Relaxed structures from a DFT study of the Σ3 (11-1)/(-1-15)[1-10] asymmetric tilt grain boundary in fcc Ag

They can include metastable forms and reference structures, such as a clean host or a free molecule. Learned potentials proposed many of the starting structures, and made any amorphous part.

One form of the boundary (Ag39), relaxed in r2SCAN:
39
Lattice="2.9027 0 0 1.4514 7.5415 0.006 0 -0.3799 31.6118" pbc="T T T"
Ag 2.903 1.354 0.676
Ag 1.451 3.949 1.214
Ag 2.903 6.548 1.774
Ag 1.451 1.708 3.119
Ag 2.903 4.302 3.64
Ag 1.451 6.903 4.238
Ag 2.903 2.053 5.555
Ag 1.451 4.641 6.057
Ag 2.903 7.271 6.731
Ag 1.451 2.379 7.989
Ag 2.903 5.016 8.454
Ag 2.903 0.051 9.292
Ag 2.903 2.91 10.354
Ag 2.903 5.719 11.106
Ag 1.451 0.912 11.791
Ag 1.451 3.744 12.676
Ag 1.451 6.536 13.454
Ag 2.903 1.768 14.196
Ag 2.903 4.576 15.039
Ag 1.451 -0.177 15.806
Ag 1.451 2.611 16.573
Ag 1.451 5.419 17.416
Ag 2.903 0.651 18.158
Ag 2.903 3.443 18.936
Ag 2.903 6.275 19.821
Ag 1.451 1.467 20.506
Ag 1.451 4.277 21.258
Ag 1.451 7.135 22.32
Ag 1.451 2.17 23.158
Ag 2.903 4.807 23.623
Ag 1.451 -0.085 24.881
Ag 2.903 2.545 25.555
Ag 1.451 5.133 26.057
Ag 2.903 0.284 27.374
Ag 1.451 2.885 27.973
Ag 2.903 5.479 28.493
Ag 1.451 0.638 29.838
Ag 2.903 3.237 30.398
Ag 1.451 5.833 30.936

The cleaved cell (Ag6), relaxed in r2SCAN:
6
Lattice="1.4514 2.5138 0 -1.4514 2.5138 0 0 0 27.2203" pbc="T T F"
Ag 0.003 3.354 7.7
Ag 0.003 1.678 10.044
Ag -1.448 2.516 12.423
Ag 0.003 3.354 14.797
Ag 0.003 1.678 17.176
Ag -1.448 2.516 19.521
